Relaxed point defects in Bi2Se3 (Pnma)

Each is one defect in a periodic cell, named by the atoms that it adds and removes. Nearby atoms may have rearranged, and its site needn't be the most stable one. Unless it was free, the lattice is the bulk crystal's, which may come from another functional.

Cr in place of one Bi atom (Bi23CrSe36, charge +3, atomic moments summing to 2 μB), loosely relaxed in r2SCAN+rVV10:
60
Lattice="0 0 11.5408 11.9632 0 0 0 12.3618 0" pbc="T T T"
Se 11.07 0.281 0.414
Bi 7.763 3.178 0.426
Bi 7.845 7.276 0.41
Bi 7.803 11.392 0.475
Se 1.458 7.142 0.684
Se 1.191 11.566 0.816
Se 1.269 2.778 0.854
Se 5.299 3.182 1.557
Se 5.366 7.271 1.558
Se 5.315 11.396 1.595
Bi 11.946 5.022 1.885
Bi 11.908 9.229 1.953
Se 8.548 1.128 2.245
Se 8.616 5.196 2.241
Se 8.607 9.321 2.258
Cr 0.432 1.05 2.467
Se 2.528 9.28 3.327
Se 2.552 5.097 3.359
Se 2.695 1.044 3.46
Bi 6.184 1.105 3.803
Bi 6.214 5.21 3.806
Bi 6.179 9.358 3.813
Se 11.404 2.835 4.029
Se 11.418 11.531 4.034
Se 11.289 7.168 4.302
Bi 1.954 7.197 5.081
Bi 1.917 3.085 5.233
Se 7.497 3.179 5.244
Se 7.481 7.303 5.193
Bi 1.915 11.293 5.225
Se 7.472 11.43 5.212
Bi 10.08 0.983 6.108
Bi 10.01 9.154 6.169
Bi 10.014 5.146 6.27
Se 4.436 5.181 6.322
Se 4.42 9.289 6.313
Se 4.409 1.056 6.371
Se 0.645 1.004 7.22
Se 0.624 9.289 7.189
Se 0.635 5.025 7.283
Bi 5.702 3.123 7.745
Bi 5.738 7.242 7.729
Bi 5.671 11.36 7.761
Se 9.41 11.347 8.043
Se 9.46 2.982 8.087
Se 9.446 7.191 8.054
Bi 11.916 11.172 9.127
Bi 0.011 3.174 9.26
Se 3.291 3.17 9.328
Se 3.337 7.271 9.279
Se 3.297 11.371 9.348
Bi -0.001 7.186 9.702
Se 6.562 1.074 9.973
Se 6.582 5.214 9.966
Se 6.6 9.326 9.986
Se 10.523 5.116 10.829
Se 10.541 9.25 10.82
Bi 4.089 1.107 11.126
Bi 4.119 5.243 11.143
Bi 4.14 9.258 11.126

Cr in place of one Bi atom (Bi23CrSe36, charge +1, atomic moments summing to 3.3 μB), loosely relaxed in r2SCAN+rVV10:
60
Lattice="0 0 11.5408 11.9632 0 0 0 12.3618 0" pbc="T T T"
Bi 7.805 3.086 0.426
Bi 7.82 7.222 0.422
Bi 7.815 11.356 0.427
Se 1.518 7.176 0.641
Se 1.41 2.842 0.807
Se 1.42 11.493 0.793
Se 5.32 3.109 1.54
Se 5.33 11.329 1.541
Se 5.342 7.22 1.559
Bi 0.105 5.073 1.991
Bi 0.115 9.319 1.976
Cr 0.426 0.993 2.191
Se 8.596 5.137 2.249
Se 8.604 9.282 2.248
Se 8.517 1.035 2.273
Se 2.622 1.029 3.389
Se 2.555 5.14 3.449
Se 2.542 9.252 3.457
Bi 6.151 1.054 3.797
Bi 6.198 5.169 3.805
Bi 6.205 9.306 3.799
Se 11.382 2.815 3.92
Se 11.378 11.587 3.914
Se 11.273 7.198 4.258
Bi 1.838 3.052 5.221
Se 7.469 3.1 5.212
Se 7.492 7.242 5.175
Bi 1.834 11.349 5.213
Se 7.474 11.389 5.201
Bi 1.829 7.203 5.309
Bi 10.094 1.039 6.214
Bi 10.101 5.19 6.242
Se 4.437 5.119 6.338
Se 4.447 9.238 6.332
Bi 10.095 9.262 6.274
Se 4.393 0.993 6.377
Se 0.661 5.083 7.227
Se 0.667 9.345 7.228
Se 0.642 1.029 7.274
Bi 5.703 3.062 7.738
Bi 5.755 7.191 7.719
Bi 5.716 11.311 7.736
Se 9.46 7.217 8.041
Se 9.417 3.052 8.093
Se 9.423 11.386 8.102
Se 3.3 3.102 9.299
Se 3.353 7.217 9.254
Se 3.31 11.319 9.294
Bi 11.826 3.076 9.565
Bi 11.855 11.389 9.61
Bi 0.008 7.223 9.652
Se 6.575 1.018 9.982
Se 6.594 5.15 9.972
Se 6.586 9.261 9.983
Se 10.515 5.196 10.885
Se 10.516 9.274 10.873
Bi 4.08 1.023 11.116
Bi 4.109 5.167 11.111
Bi 4.095 9.259 11.123
Se 10.759 1.077 11.324

Cr in place of one Bi atom (Bi23CrSe36, charge -1, atomic moments summing to 3.4 μB), loosely relaxed in r2SCAN+rVV10:
60
Lattice="0 0 11.5408 11.9632 0 0 0 12.3618 0" pbc="T T T"
Bi 7.793 7.232 0.409
Bi 7.841 3.122 0.456
Bi 7.844 11.353 0.451
Se 1.582 3.307 0.566
Se 1.422 7.164 0.637
Se 1.558 11.048 0.582
Cr 1 1.003 1.3
Se 5.326 3.128 1.53
Se 5.332 11.338 1.527
Se 5.308 7.229 1.557
Bi 0.068 5.121 1.961
Bi 0.054 9.225 1.952
Se 8.535 1.046 2.277
Se 8.549 5.176 2.287
Se 8.549 9.277 2.281
Se 2.546 1.019 3.325
Se 2.505 5.167 3.504
Se 2.499 9.214 3.482
Bi 6.103 1.07 3.748
Bi 6.14 5.205 3.827
Bi 6.142 9.302 3.824
Se 11.249 3.051 4.221
Se 11.251 11.348 4.21
Se 11.267 7.198 4.324
Bi 1.793 3.04 5.215
Se 7.457 3.124 5.151
Se 7.463 7.263 5.191
Bi 1.799 11.343 5.185
Se 7.456 11.397 5.156
Bi 1.827 7.188 5.365
Bi 10.113 1.019 6.223
Bi 10.132 5.069 6.175
Bi 10.122 9.331 6.177
Se 4.45 1.007 6.37
Se 4.466 5.124 6.391
Se 4.459 9.258 6.389
Se 0.645 1.021 7.317
Se 0.66 5.103 7.296
Se 0.645 9.29 7.297
Bi 5.802 3.064 7.719
Bi 5.796 11.324 7.721
Bi 5.765 7.199 7.791
Se 9.386 7.203 8.009
Se 9.388 3.032 8.102
Se 9.401 11.376 8.114
Se 3.397 3.097 9.251
Se 3.326 7.224 9.267
Se 3.39 11.351 9.266
Bi 11.723 7.216 9.532
Bi 11.832 3.119 9.579
Bi 11.859 11.302 9.554
Se 6.643 1.037 9.992
Se 6.603 5.166 10
Se 6.605 9.271 9.996
Se 10.406 5.156 10.93
Se 10.412 9.281 10.915
Bi 4.136 1.044 11.087
Bi 4.075 5.15 11.109
Bi 4.079 9.286 11.116
Se 10.945 1.018 11.246

Cr in place of one Bi atom (Bi23CrSe36, atomic moments summing to 2.7 μB), loosely relaxed in r2SCAN+rVV10:
60
Lattice="0 0 11.5408 11.9632 0 0 0 12.3618 0" pbc="T T T"
Bi 7.813 3.1 0.432
Bi 7.834 7.246 0.434
Bi 7.821 11.39 0.431
Se 1.55 7.169 0.597
Se 1.476 2.892 0.736
Se 1.463 11.45 0.724
Se 5.318 3.137 1.537
Se 5.349 7.237 1.546
Se 5.321 11.345 1.536
Bi 0.187 5.066 1.99
Bi 0.175 9.311 1.984
Cr 0.431 0.994 2.088
Se 8.487 1.057 2.295
Se 8.608 5.161 2.252
Se 8.608 9.302 2.252
Se 2.596 1.011 3.356
Se 2.58 5.16 3.477
Se 2.57 9.221 3.466
Bi 6.108 1.071 3.799
Bi 6.207 5.187 3.792
Bi 6.201 9.323 3.795
Se 11.408 2.806 3.876
Se 11.404 11.585 3.85
Se 11.31 7.189 4.257
Bi 1.847 3.012 5.212
Se 7.464 3.112 5.187
Se 7.506 7.271 5.16
Bi 1.839 11.36 5.197
Se 7.467 11.413 5.183
Bi 1.85 7.187 5.352
Bi 10.093 1.017 6.236
Bi 10.141 5.122 6.257
Bi 10.126 9.236 6.262
Se 4.474 9.26 6.346
Se 4.412 1.013 6.398
Se 4.478 5.14 6.353
Se 0.655 1.007 7.238
Se 0.689 5.047 7.24
Se 0.674 9.333 7.247
Bi 5.754 3.078 7.746
Bi 5.798 7.206 7.716
Bi 5.754 11.326 7.745
Se 9.472 7.185 8.019
Se 9.426 3.024 8.092
Se 9.414 11.368 8.092
Se 3.387 7.236 9.24
Se 3.339 3.118 9.281
Se 3.338 11.342 9.282
Bi 0.018 7.211 9.624
Bi 11.864 3.019 9.726
Bi 11.846 11.393 9.691
Se 6.592 1.041 10.003
Se 6.612 5.166 9.977
Se 6.6 9.286 9.993
Se 10.523 5.177 10.881
Se 10.514 9.244 10.863
Bi 4.08 1.042 11.125
Bi 4.112 5.176 11.103
Bi 4.097 9.283 11.118
Se 10.635 1.02 11.339

Cr in place of one Bi atom (Bi23CrSe36, charge +2, atomic moments summing to 2.7 μB), loosely relaxed in r2SCAN+rVV10:
60
Lattice="0 0 11.5408 11.9632 0 0 0 12.3618 0" pbc="T T T"
Bi 7.752 3.168 0.445
Bi 7.852 7.269 0.431
Se 10.907 0.216 0.49
Bi 7.786 11.392 0.5
Se 1.468 7.168 0.647
Se 1.298 2.804 0.72
Se 1.11 11.579 0.726
Se 5.283 3.187 1.573
Se 5.363 7.262 1.562
Se 5.284 11.387 1.613
Bi 0.071 4.991 1.851
Bi 11.924 9.255 1.952
Se 8.506 1.123 2.269
Se 8.623 5.185 2.255
Se 8.594 9.326 2.28
Cr 0.433 1.058 2.361
Se 2.519 9.282 3.335
Se 2.685 1.021 3.411
Se 2.555 5.135 3.372
Bi 6.123 1.092 3.841
Bi 6.219 5.212 3.828
Bi 6.16 9.363 3.832
Se 11.426 2.838 3.982
Se 11.445 11.564 3.993
Se 11.293 7.176 4.28
Bi 1.935 7.195 5.117
Bi 1.926 3.06 5.204
Se 7.497 3.158 5.235
Se 7.49 7.315 5.193
Bi 1.924 11.329 5.207
Se 7.458 11.434 5.219
Bi 10.117 1.01 6.115
Bi 10.041 9.138 6.16
Bi 10.076 5.105 6.264
Se 4.455 5.169 6.346
Se 4.419 9.285 6.348
Se 4.415 1.061 6.412
Se 0.668 0.999 7.228
Se 0.685 5.046 7.237
Se 0.627 9.311 7.212
Bi 5.757 7.238 7.734
Bi 5.744 3.119 7.76
Bi 5.668 11.36 7.797
Se 9.462 7.162 8.022
Se 9.394 11.356 8.012
Se 9.489 2.977 8.102
Bi 11.853 11.178 9.168
Bi 0.067 3.201 9.343
Se 3.313 3.167 9.316
Se 3.354 7.273 9.271
Se 3.281 11.371 9.36
Bi 0.001 7.196 9.658
Se 6.547 1.075 10
Se 6.579 5.218 9.997
Se 6.601 9.312 10.002
Se 10.537 5.125 10.807
Se 10.528 9.216 10.8
Bi 4.132 9.26 11.14
Bi 4.064 1.115 11.153
Bi 4.095 5.239 11.151

Cr in place of one Bi atom (Bi23CrSe36, charge +4, atomic moments summing to 2.7 μB), loosely relaxed in r2SCAN+rVV10:
60
Lattice="0 0 11.5408 11.9632 0 0 0 12.3618 0" pbc="T T T"
Bi 7.725 11.155 0.245
Bi 7.754 3.147 0.287
Bi 7.926 7.157 0.439
Se 1.311 2.884 0.717
Se 1.438 7.265 0.661
Se 0.629 11.875 0.731
Se 10.731 1.179 0.801
Se 5.386 3.015 1.562
Se 5.42 7.161 1.57
Se 5.36 11.279 1.554
Bi 0.057 5.078 1.832
Bi 11.742 9.285 1.933
Se 8.726 0.811 2.051
Se 8.643 5.059 2.217
Se 8.616 9.246 2.225
Cr 0.49 1.254 2.553
Se 2.493 9.416 3.229
Se 2.607 5.177 3.317
Se 2.764 1.084 3.471
Bi 6.238 5.107 3.773
Bi 6.178 9.263 3.818
Se 11.442 11.691 4.045
Se 11.462 3.01 4.113
Bi 5.941 1.003 4.153
Se 11.284 7.258 4.243
Bi 1.965 7.306 4.966
Se 7.522 3.01 5.187
Se 7.497 7.199 5.159
Se 7.476 11.344 5.236
Bi 1.939 11.366 5.188
Bi 1.995 3.201 5.252
Bi 10.119 1.072 6.127
Bi 10.06 5.219 6.25
Bi 10.02 9.2 6.208
Se 4.49 5.042 6.316
Se 4.42 9.182 6.299
Se 4.394 0.966 6.506
Se 0.684 1.076 7.25
Se 0.681 5.17 7.233
Se 0.635 9.314 7.185
Bi 5.72 7.147 7.669
Bi 5.772 3.083 7.828
Bi 5.69 11.208 7.84
Se 9.437 11.414 8.047
Se 9.477 3.075 8.089
Se 9.428 7.229 8.054
Bi 0.012 11.198 9.087
Bi 0.048 3.299 9.211
Se 3.375 3.057 9.345
Se 3.371 7.136 9.302
Se 3.288 11.251 9.409
Bi 11.962 7.257 9.686
Se 6.544 0.952 9.985
Se 6.592 5.108 10.014
Se 6.562 9.14 9.968
Se 10.532 5.192 10.821
Se 10.502 9.309 10.791
Bi 4.087 0.995 11.204
Bi 4.106 5.121 11.194
Bi 4.115 9.13 11.196

Cr in place of one Bi atom (Bi23CrSe36, charge -3, atomic moments summing to 3.4 μB), relaxed in r2SCAN+rVV10:
60
Lattice="0 0 11.5408 11.9632 0 0 0 12.3618 0" pbc="T T T"
Bi 7.875 3.103 0.29
Bi 7.892 11.384 0.315
Bi 7.779 7.248 0.438
Se 1.502 3.087 0.639
Se 1.434 7.147 0.617
Se 1.502 11.213 0.625
Se 5.307 11.547 1.35
Se 5.287 2.938 1.354
Se 5.278 7.231 1.58
Bi 0.007 5.058 1.93
Bi 0.044 9.235 1.931
Bi 0.059 0.971 1.954
Se 8.576 1.057 2.198
Se 8.502 5.137 2.24
Se 8.493 9.318 2.26
Se 2.545 1.005 3.468
Se 2.514 5.109 3.453
Se 2.521 9.241 3.463
Bi 6.163 1.046 3.78
Bi 6.088 5.149 3.794
Bi 6.077 9.329 3.802
Se 11.273 7.18 4.232
Se 11.31 3.045 4.261
Se 11.296 11.335 4.256
Se 7.364 7.239 5.125
Se 7.478 3.143 5.17
Se 7.471 11.37 5.162
Bi 1.881 3.072 5.317
Bi 1.822 7.155 5.295
Bi 1.863 11.299 5.295
Bi 10.072 5.112 6.209
Bi 10.087 9.264 6.214
Bi 10.119 1.026 6.265
Se 4.487 1.024 6.366
Se 4.427 5.105 6.406
Se 4.432 9.322 6.423
Se 0.676 1.01 7.326
Se 0.646 5.149 7.275
Se 0.646 9.238 7.263
Bi 5.781 3.048 7.824
Bi 5.693 7.217 7.805
Bi 5.784 11.365 7.853
Se 9.395 7.202 8.045
Se 9.463 3.113 8.085
Se 9.466 11.294 8.07
Se 3.334 7.23 9.328
Se 3.501 2.852 9.499
Se 3.52 11.611 9.524
Bi 0.011 3.141 9.587
Bi 11.884 7.238 9.568
Bi 11.956 11.297 9.587
Se 6.896 1.047 9.842
Se 6.598 5.172 9.984
Se 6.583 9.269 9.983
Se 10.572 1.038 10.909
Se 10.455 5.153 10.898
Se 10.436 9.306 10.933
Cr 4.594 1.066 11.12
Bi 4.055 5.036 11.165
Bi 4.029 9.392 11.175

Cr in place of one Bi atom (Bi23CrSe36, charge -2, atomic moments summing to 4 μB), relaxed in r2SCAN+rVV10:
60
Lattice="0 0 11.5408 11.9632 0 0 0 12.3618 0" pbc="T T T"
Bi 7.842 3.1 0.309
Bi 7.854 11.404 0.315
Bi 7.781 7.258 0.46
Se 1.515 3.063 0.646
Se 1.448 7.13 0.609
Se 1.492 11.204 0.64
Se 5.287 2.956 1.359
Se 5.299 11.565 1.353
Se 5.291 7.244 1.58
Bi 0.071 9.203 1.944
Bi 0.129 0.972 1.96
Bi 0.066 5.068 1.95
Se 8.576 1.063 2.201
Se 8.519 5.144 2.244
Se 8.504 9.342 2.257
Se 2.569 0.989 3.484
Se 2.526 5.103 3.468
Se 2.52 9.215 3.472
Bi 6.183 1.074 3.793
Bi 6.122 5.168 3.803
Bi 6.096 9.348 3.806
Se 11.318 3.034 4.248
Se 11.285 7.166 4.248
Se 11.299 11.309 4.235
Se 7.378 7.272 5.13
Se 7.49 3.157 5.184
Se 7.47 11.39 5.173
Bi 1.878 3.046 5.322
Bi 1.835 7.141 5.317
Bi 1.855 11.273 5.299
Bi 10.089 5.097 6.205
Bi 10.089 9.244 6.199
Bi 10.109 1.006 6.251
Se 4.477 1.044 6.362
Se 4.431 5.121 6.391
Se 4.421 9.336 6.407
Se 0.668 0.993 7.312
Se 0.65 5.125 7.294
Se 0.637 9.229 7.276
Bi 5.755 3.057 7.834
Bi 5.669 7.229 7.791
Bi 5.752 11.383 7.846
Se 9.374 7.18 8.029
Se 9.465 3.084 8.071
Se 9.455 11.283 8.056
Se 3.327 7.249 9.32
Se 3.489 2.88 9.496
Se 3.501 11.622 9.526
Bi 11.935 3.104 9.573
Bi 11.814 7.209 9.554
Bi 11.914 11.3 9.566
Se 6.891 1.062 9.835
Se 6.596 5.198 9.984
Se 6.575 9.281 9.984
Se 10.56 1.024 10.915
Se 10.459 5.13 10.898
Se 10.44 9.283 10.917
Cr 4.584 1.088 11.117
Bi 4.087 5.078 11.146
Bi 4.063 9.41 11.165
